Relaxed structures from a DFT study of SiCl3N(C(CH3)(NCH(CH3)2))(CH(CH3)2) adsorbed on Ni/Si-terminated NiSi(111)

They can include metastable forms and reference structures, such as a clean host or a free molecule. Learned potentials proposed many of the starting structures, and made any amorphous part.

A slab (C8Cl3H17N2Ni56Si65), relaxed in rev-vdW-DF2 with the first 68 atoms held:
151
Lattice="12.7812 0 0 -2.3901 12.0786 0 0 0 27.5" pbc="T T F"
Si 12.391 1.375 6
Si 5.402 4.395 6
Si 11.195 7.415 6
Si 4.207 10.434 6
Ni 7.761 0.351 6.214
Ni 0.773 3.371 6.214
Ni 6.566 6.391 6.214
Ni -0.422 9.41 6.214
Si 2.795 2.331 6.349
Si 8.588 5.351 6.349
Si 1.6 8.37 6.349
Si 7.393 11.39 6.349
Si 8.068 2.721 6.425
Si 1.08 5.741 6.425
Si 6.873 8.76 6.425
Si -0.115 11.78 6.425
Ni 10.09 1.681 6.56
Ni 3.102 4.701 6.56
Ni 8.895 7.721 6.56
Ni 1.907 10.74 6.56
Si 5.46 0.657 6.774
Si 11.253 3.677 6.774
Si 4.265 6.697 6.774
Si 10.058 9.716 6.774
Ni 4.741 2.824 7.511
Ni 10.534 5.844 7.511
Ni 3.546 8.863 7.511
Ni 9.339 11.883 7.511
Ni 1.213 1.257 7.78
Ni 7.007 4.277 7.78
Ni 0.018 7.296 7.78
Ni 5.811 10.316 7.78
Si 7.483 0.404 8.517
Si 0.494 3.424 8.517
Si 6.288 6.443 8.517
Si -0.701 9.463 8.517
Ni 8.646 2.4 8.731
Ni 1.658 5.42 8.731
Ni 7.451 8.439 8.731
Ni 0.463 11.459 8.731
Si 10.668 1.36 8.866
Si 3.16 1.75 8.942
Si 3.68 4.379 8.866
Si 8.953 4.77 8.942
Si 9.473 7.399 8.866
Si 1.965 7.789 8.942
Si 2.485 10.419 8.866
Si 7.758 10.809 8.942
Ni 5.182 0.71 9.077
Ni 10.975 3.73 9.077
Ni 3.987 6.749 9.077
Ni 9.78 9.769 9.077
Si 6.345 2.706 9.291
Si -0.643 5.725 9.291
Si 5.15 8.745 9.291
Si -1.838 11.765 9.291
Ni -0.167 1.853 10.028
Ni 5.627 4.873 10.028
Ni -1.362 7.892 10.028
Ni 4.432 10.912 10.028
Ni 9.087 0.286 10.296
Ni 2.099 3.305 10.296
Ni 7.892 6.325 10.296
Ni 0.903 9.345 10.296
Si 8.368 2.453 11.033
Si 1.38 5.472 11.033
Si 7.173 8.492 11.033
Si 0.185 11.512 11.033
Ni 9.535 4.448 11.229
Ni 2.539 7.458 11.201
Ni 8.328 10.48 11.23
Ni 3.719 1.447 11.25
Si 5.727 0.364 11.419
Si 11.03 0.766 11.449
Si 11.552 3.405 11.398
Si 4.562 6.412 11.408
Si 10.331 9.402 11.415
Si 4.032 3.806 11.485
Si 9.849 6.78 11.515
Si 2.822 9.835 11.504
Ni 6.048 2.752 11.596
Ni -0.904 5.751 11.564
Ni 4.856 8.785 11.572
Ni -2.132 11.781 11.556
Si 1.433 1.721 11.765
Si 7.252 4.739 11.786
Si 0.243 7.767 11.777
Si 6.041 10.779 11.789
Ni 7.667 0.877 12.53
Ni 6.51 6.921 12.549
Ni -0.505 9.947 12.531
Ni 0.649 3.968 12.681
Ni 9.899 2.264 12.813
Ni 2.946 5.376 12.826
Ni 8.76 8.317 12.865
Ni 1.741 11.419 12.874
Si 3.368 1.427 13.635
Si 9.275 4.342 13.623
Si 2.22 7.453 13.564
Si 7.989 10.362 13.634
Ni 11.484 0.386 13.668
Ni 4.468 3.504 13.742
Ni 3.307 9.544 13.734
Ni 10.434 6.402 13.771
Ni 1.029 1.61 13.932
Si 11.827 2.729 13.871
Si 5.215 8.364 13.942
Si -1.74 11.382 13.908
Si 6.402 2.336 13.962
Ni 6.871 4.606 13.974
Si 4.924 5.847 13.983
Ni -0.119 7.687 13.959
Si 10.699 8.84 14.009
Ni 5.633 10.645 13.976
Si 3.709 11.912 14.035
Si 9.268 0.469 14.23
Si 8.162 6.494 14.22
Si 2.239 3.672 14.332
Si -0.284 5.39 14.298
Si 1.085 9.607 14.262
H 2.339 6.318 15.742
H 0.971 1.999 15.838
N 0.198 4.785 15.919
C 1.606 4.324 16.155
H 3.578 5.243 16.436
H 10.162 5.378 16.398
H 3.256 1.188 16.504
C 2.514 5.519 16.475
H -0.399 12.012 16.538
H 10.643 3.695 16.714
H -1.028 7.263 16.71
C 1.245 1.924 16.925
C 2.34 0.86 17.022
C 10.745 4.731 17.071
C -0.573 5.174 17.14
H 12.367 0.574 17.169
N 1.72 3.307 17.235
H 11.953 2.274 17.482
H 2.296 5.953 17.458
C -0.506 6.67 17.476
C -0.051 1.513 17.618
H 0.523 7.043 17.551
H -0.097 4.614 17.96
H 2.598 0.614 18.058
H 10.294 4.8 18.073
H -1.003 6.85 18.443
Cl 4.6 3.68 18.474
H 0.092 1.344 18.693
Si 2.558 3.587 18.724
Cl 1.98 5.271 19.776
Cl 2.229 2.101 20.109

A slab (C8Cl3H17N2Ni56Si65), relaxed in rev-vdW-DF2 with the first 68 atoms held:
151
Lattice="12.7812 0 0 -2.3901 12.0786 0 0 0 27.5" pbc="T T F"
Si 12.391 1.375 6
Si 5.402 4.395 6
Si 11.195 7.415 6
Si 4.207 10.434 6
Ni 7.761 0.351 6.214
Ni 0.773 3.371 6.214
Ni 6.566 6.391 6.214
Ni -0.422 9.41 6.214
Si 2.795 2.331 6.349
Si 8.588 5.351 6.349
Si 1.6 8.37 6.349
Si 7.393 11.39 6.349
Si 8.068 2.721 6.425
Si 1.08 5.741 6.425
Si 6.873 8.76 6.425
Si -0.115 11.78 6.425
Ni 10.09 1.681 6.56
Ni 3.102 4.701 6.56
Ni 8.895 7.721 6.56
Ni 1.907 10.74 6.56
Si 5.46 0.657 6.774
Si 11.253 3.677 6.774
Si 4.265 6.697 6.774
Si 10.058 9.716 6.774
Ni 4.741 2.824 7.511
Ni 10.534 5.844 7.511
Ni 3.546 8.863 7.511
Ni 9.339 11.883 7.511
Ni 1.213 1.257 7.78
Ni 7.007 4.277 7.78
Ni 0.018 7.296 7.78
Ni 5.811 10.316 7.78
Si 7.483 0.404 8.517
Si 0.494 3.424 8.517
Si 6.288 6.443 8.517
Si -0.701 9.463 8.517
Ni 8.646 2.4 8.731
Ni 1.658 5.42 8.731
Ni 7.451 8.439 8.731
Ni 0.463 11.459 8.731
Si 10.668 1.36 8.866
Si 3.16 1.75 8.942
Si 3.68 4.379 8.866
Si 8.953 4.77 8.942
Si 9.473 7.399 8.866
Si 1.965 7.789 8.942
Si 2.485 10.419 8.866
Si 7.758 10.809 8.942
Ni 5.182 0.71 9.077
Ni 10.975 3.73 9.077
Ni 3.987 6.749 9.077
Ni 9.78 9.769 9.077
Si 6.345 2.706 9.291
Si -0.643 5.725 9.291
Si 5.15 8.745 9.291
Si -1.838 11.765 9.291
Ni -0.167 1.853 10.028
Ni 5.627 4.873 10.028
Ni -1.362 7.892 10.028
Ni 4.432 10.912 10.028
Ni 9.087 0.286 10.296
Ni 2.099 3.305 10.296
Ni 7.892 6.325 10.296
Ni 0.903 9.345 10.296
Si 8.368 2.453 11.033
Si 1.38 5.472 11.033
Si 7.173 8.492 11.033
Si 0.185 11.512 11.033
Ni 3.73 1.416 11.191
Ni 9.519 4.443 11.224
Ni 2.524 7.486 11.242
Ni 8.339 10.475 11.227
Si 5.737 0.357 11.425
Si 11.529 3.38 11.408
Si 4.539 6.405 11.414
Si 10.379 9.428 11.444
Si 11.02 0.765 11.489
Si 4.022 3.787 11.5
Si 9.822 6.816 11.478
Si 2.836 9.85 11.475
Ni 6.047 2.74 11.573
Ni -0.939 5.762 11.57
Ni 4.856 8.787 11.577
Ni -2.123 11.797 11.582
Si 1.439 1.725 11.777
Si 7.232 4.739 11.792
Si 0.224 7.771 11.77
Si 6.048 10.783 11.788
Ni 7.687 0.886 12.532
Ni 0.69 3.91 12.534
Ni 6.491 6.92 12.522
Ni -0.483 9.974 12.675
Ni 9.928 2.328 12.848
Ni 8.736 8.366 12.846
Ni 2.944 5.356 12.86
Ni 1.763 11.385 12.885
Si 3.408 1.415 13.532
Si 9.207 4.385 13.625
Si 2.179 7.417 13.59
Si 8.031 10.437 13.621
Ni 11.477 0.483 13.728
Ni 4.51 3.496 13.736
Ni 10.298 6.495 13.707
Ni 3.331 9.502 13.699
Si 6.433 2.333 13.946
Si -0.551 5.364 13.918
Si 5.263 8.366 13.928
Ni 1.034 1.642 13.961
Si 11.874 2.853 14.004
Ni 6.848 4.62 13.985
Si 4.912 5.863 14.019
Ni -0.162 7.657 13.961
Si 10.662 8.869 14.024
Ni 5.667 10.649 13.982
Si -1.782 11.439 13.953
Si 3.738 11.888 14.008
Si 8.076 6.548 14.24
Si 9.257 0.514 14.261
Si 2.279 3.55 14.271
Si 1.165 9.558 14.393
H 4.021 0.387 15.757
H -0.05 11.927 15.793
H 2.26 6.768 15.961
H -0.198 7.249 16.304
N 1.292 9.661 16.374
C 0.843 12.065 16.426
H 3.477 7.962 16.493
C 2.557 7.44 16.782
C 1.278 10.798 17.044
H 5.904 0.595 17.097
H 4.062 10.137 17.109
H 3.023 0.745 17.189
C 1.439 8.392 17.193
C 0.091 7.681 17.277
H 2.781 6.797 17.648
H -0.712 8.355 17.604
H 0.173 6.854 18
C 5.841 0.576 18.196
H 1.688 8.756 18.195
C 4.092 10.216 18.207
N 1.67 10.87 18.41
H 5.113 1.329 18.525
H 5.112 10.524 18.479
H 6.831 0.863 18.58
H 3.906 9.226 18.646
C 3.101 11.258 18.712
Cl -1.344 10.848 18.851
Si 0.522 10.973 19.671
H 3.146 11.275 19.816
Cl 3.074 0.641 20.733
Cl 0.796 9.444 21.012

A slab (C8Cl3H17N2Ni56Si65), relaxed in rev-vdW-DF2 with the first 68 atoms held:
151
Lattice="12.7812 0 0 -2.3901 12.0786 0 0 0 27.5" pbc="T T F"
Si 12.391 1.375 6
Si 5.402 4.395 6
Si 11.195 7.415 6
Si 4.207 10.434 6
Ni 7.761 0.351 6.214
Ni 0.773 3.371 6.214
Ni 6.566 6.391 6.214
Ni -0.422 9.41 6.214
Si 2.795 2.331 6.349
Si 8.588 5.351 6.349
Si 1.6 8.37 6.349
Si 7.393 11.39 6.349
Si 8.068 2.721 6.425
Si 1.08 5.741 6.425
Si 6.873 8.76 6.425
Si -0.115 11.78 6.425
Ni 10.09 1.681 6.56
Ni 3.102 4.701 6.56
Ni 8.895 7.721 6.56
Ni 1.907 10.74 6.56
Si 5.46 0.657 6.774
Si 11.253 3.677 6.774
Si 4.265 6.697 6.774
Si 10.058 9.716 6.774
Ni 4.741 2.824 7.511
Ni 10.534 5.844 7.511
Ni 3.546 8.863 7.511
Ni 9.339 11.883 7.511
Ni 1.213 1.257 7.78
Ni 7.007 4.277 7.78
Ni 0.018 7.296 7.78
Ni 5.811 10.316 7.78
Si 7.483 0.404 8.517
Si 0.494 3.424 8.517
Si 6.288 6.443 8.517
Si -0.701 9.463 8.517
Ni 8.646 2.4 8.731
Ni 1.658 5.42 8.731
Ni 7.451 8.439 8.731
Ni 0.463 11.459 8.731
Si 10.668 1.36 8.866
Si 3.16 1.75 8.942
Si 3.68 4.379 8.866
Si 8.953 4.77 8.942
Si 9.473 7.399 8.866
Si 1.965 7.789 8.942
Si 2.485 10.419 8.866
Si 7.758 10.809 8.942
Ni 5.182 0.71 9.077
Ni 10.975 3.73 9.077
Ni 3.987 6.749 9.077
Ni 9.78 9.769 9.077
Si 6.345 2.706 9.291
Si -0.643 5.725 9.291
Si 5.15 8.745 9.291
Si -1.838 11.765 9.291
Ni -0.167 1.853 10.028
Ni 5.627 4.873 10.028
Ni -1.362 7.892 10.028
Ni 4.432 10.912 10.028
Ni 9.087 0.286 10.296
Ni 2.099 3.305 10.296
Ni 7.892 6.325 10.296
Ni 0.903 9.345 10.296
Si 8.368 2.453 11.033
Si 1.38 5.472 11.033
Si 7.173 8.492 11.033
Si 0.185 11.512 11.033
Ni 3.729 1.415 11.195
Ni 9.519 4.443 11.223
Ni 2.526 7.486 11.244
Ni 8.338 10.476 11.225
Si 5.736 0.358 11.425
Si 11.532 3.381 11.408
Si 4.54 6.404 11.415
Si 10.375 9.429 11.44
Si 11.02 0.767 11.488
Si 4.023 3.785 11.501
Si 9.822 6.815 11.48
Si 2.837 9.851 11.468
Ni 6.048 2.74 11.574
Ni -0.938 5.762 11.572
Ni 4.86 8.786 11.577
Ni -2.124 11.798 11.581
Si 1.44 1.726 11.781
Si 7.233 4.74 11.792
Si 0.226 7.769 11.769
Si 6.047 10.784 11.786
Ni 7.682 0.888 12.537
Ni 0.691 3.912 12.538
Ni 6.493 6.919 12.524
Ni -0.487 9.974 12.667
Ni 9.929 2.331 12.846
Ni 8.734 8.366 12.845
Ni 2.945 5.354 12.862
Ni 1.76 11.384 12.889
Si 3.416 1.409 13.546
Si 9.21 4.389 13.624
Si 2.178 7.413 13.591
Si 8.03 10.438 13.618
Ni 11.479 0.485 13.726
Ni 4.512 3.494 13.739
Ni 10.3 6.498 13.71
Ni 3.338 9.488 13.677
Si 6.438 2.339 13.949
Si -0.545 5.373 13.925
Si 5.27 8.365 13.933
Ni 1.038 1.641 13.964
Si 11.876 2.855 14.004
Ni 6.851 4.623 13.987
Si 4.913 5.861 14.021
Ni -0.16 7.666 13.959
Si 10.662 8.872 14.014
Ni 5.661 10.65 13.976
Si -1.78 11.441 13.951
Si 3.722 11.886 14.012
Si 8.078 6.551 14.246
Si 9.26 0.514 14.251
Si 2.281 3.549 14.274
Si 1.169 9.573 14.368
H 0.217 11.924 15.667
H 2.059 6.748 16.011
H 3.995 0.843 16.236
H -0.343 7.544 16.349
N 1.389 9.724 16.305
C 3.292 0.035 16.5
H 3.418 7.788 16.512
C 2.439 7.395 16.816
H 3.828 10.007 16.762
C 1.602 10.88 16.924
H 6.924 0.294 16.978
C 1.444 8.489 17.185
H 2.672 0.411 17.332
C 0.022 7.945 17.309
H 5.846 11.248 17.376
H -0.679 8.723 17.646
H 2.584 6.75 17.697
C 4.863 11.617 17.707
C 3.889 10.444 17.772
H 0.016 7.121 18.04
N 2.477 10.972 18.013
H 1.729 8.882 18.169
H 5.207 8.827 18.259
H 7.384 0.017 18.69
C 4.378 9.367 18.742
Cl 4.693 1.913 19.009
H 3.605 8.633 18.994
Si 2.068 11.992 19.367
H 4.761 9.799 19.674
Cl 0.112 11.624 19.863
Cl 3.2 11.532 21.001

A slab (C8Cl3H17N2Ni56Si65), relaxed in rev-vdW-DF2 with the first 68 atoms held:
151
Lattice="12.7812 0 0 -2.3901 12.0786 0 0 0 27.5" pbc="T T F"
Si 12.391 1.375 6
Si 5.402 4.395 6
Si 11.195 7.415 6
Si 4.207 10.434 6
Ni 7.761 0.351 6.214
Ni 0.773 3.371 6.214
Ni 6.566 6.391 6.214
Ni -0.422 9.41 6.214
Si 2.795 2.331 6.349
Si 8.588 5.351 6.349
Si 1.6 8.37 6.349
Si 7.393 11.39 6.349
Si 8.068 2.721 6.425
Si 1.08 5.741 6.425
Si 6.873 8.76 6.425
Si -0.115 11.78 6.425
Ni 10.09 1.681 6.56
Ni 3.102 4.701 6.56
Ni 8.895 7.721 6.56
Ni 1.907 10.74 6.56
Si 5.46 0.657 6.774
Si 11.253 3.677 6.774
Si 4.265 6.697 6.774
Si 10.058 9.716 6.774
Ni 4.741 2.824 7.511
Ni 10.534 5.844 7.511
Ni 3.546 8.863 7.511
Ni 9.339 11.883 7.511
Ni 1.213 1.257 7.78
Ni 7.007 4.277 7.78
Ni 0.018 7.296 7.78
Ni 5.811 10.316 7.78
Si 7.483 0.404 8.517
Si 0.494 3.424 8.517
Si 6.288 6.443 8.517
Si -0.701 9.463 8.517
Ni 8.646 2.4 8.731
Ni 1.658 5.42 8.731
Ni 7.451 8.439 8.731
Ni 0.463 11.459 8.731
Si 10.668 1.36 8.866
Si 3.16 1.75 8.942
Si 3.68 4.379 8.866
Si 8.953 4.77 8.942
Si 9.473 7.399 8.866
Si 1.965 7.789 8.942
Si 2.485 10.419 8.866
Si 7.758 10.809 8.942
Ni 5.182 0.71 9.077
Ni 10.975 3.73 9.077
Ni 3.987 6.749 9.077
Ni 9.78 9.769 9.077
Si 6.345 2.706 9.291
Si -0.643 5.725 9.291
Si 5.15 8.745 9.291
Si -1.838 11.765 9.291
Ni -0.167 1.853 10.028
Ni 5.627 4.873 10.028
Ni -1.362 7.892 10.028
Ni 4.432 10.912 10.028
Ni 9.087 0.286 10.296
Ni 2.099 3.305 10.296
Ni 7.892 6.325 10.296
Ni 0.903 9.345 10.296
Si 8.368 2.453 11.033
Si 1.38 5.472 11.033
Si 7.173 8.492 11.033
Si 0.185 11.512 11.033
Ni 3.721 1.447 11.244
Ni 9.533 4.436 11.225
Ni 2.534 7.455 11.196
Ni 8.324 10.482 11.223
Si 5.735 0.365 11.415
Si 11.571 3.389 11.441
Si 4.541 6.397 11.425
Si 10.337 9.421 11.408
Si 11.017 0.775 11.481
Si 4.032 3.813 11.467
Si 9.824 6.806 11.487
Si 2.828 9.825 11.501
Ni 6.055 2.747 11.576
Ni -0.93 5.759 11.579
Ni 4.853 8.78 11.574
Ni -2.133 11.801 11.571
Si 1.421 1.73 11.771
Si 7.242 4.745 11.786
Si 0.245 7.765 11.78
Si 6.038 10.779 11.792
Ni 7.689 0.88 12.524
Ni 6.486 6.927 12.538
Ni -0.505 9.951 12.538
Ni 0.709 3.935 12.668
Ni 9.931 2.328 12.846
Ni 8.733 8.371 12.846
Ni 2.954 5.344 12.889
Ni 1.75 11.393 12.862
Si 2.22 7.447 13.547
Si 3.372 1.374 13.591
Si 9.225 4.399 13.619
Si 8.016 10.429 13.624
Ni 11.496 0.46 13.711
Ni 4.535 3.448 13.674
Ni 10.283 6.526 13.726
Ni 3.317 9.533 13.738
Si 6.468 2.326 13.931
Si -0.588 5.402 13.947
Si 5.244 8.379 13.948
Si -1.738 11.414 13.925
Ni 1.037 1.628 13.963
Si 11.859 2.833 14.017
Ni 6.856 4.611 13.976
Si 4.917 5.846 14.011
Ni -0.159 7.681 13.963
Si 10.68 8.896 14.005
Ni 5.657 10.664 13.987
Si 3.718 11.9 14.019
Si 9.274 0.512 14.246
Si 8.065 6.554 14.251
Si 1.086 9.588 14.274
Si 2.368 3.534 14.371
H 1.372 5.857 15.668
H 3.351 0.735 16.006
H 2.733 6.89 16.233
N 2.598 3.69 16.306
H 0.926 1.464 16.351
H 4.68 1.809 16.51
C 2.052 6.066 16.5
C 3.712 1.39 16.812
H 5.03 4.033 16.762
C 2.783 4.851 16.925
H 5.673 6.419 16.971
C 2.689 2.456 17.185
C 1.282 1.874 17.312
H 1.422 6.428 17.331
H 7.015 5.328 17.364
H 3.873 0.747 17.692
H 0.561 2.632 17.651
C 6.024 5.673 17.699
C 5.082 4.475 17.771
H 1.301 1.049 18.041
N 3.657 4.966 18.014
H 2.965 2.856 18.168
H 6.448 2.901 18.261
C 5.601 3.415 18.742
H 6.147 6.156 18.681
H 4.85 2.656 18.991
Cl 3.425 7.987 18.985
Si 3.23 5.986 19.362
H 5.967 3.858 19.675
Cl 1.285 5.582 19.871
Cl 4.379 5.563 20.994
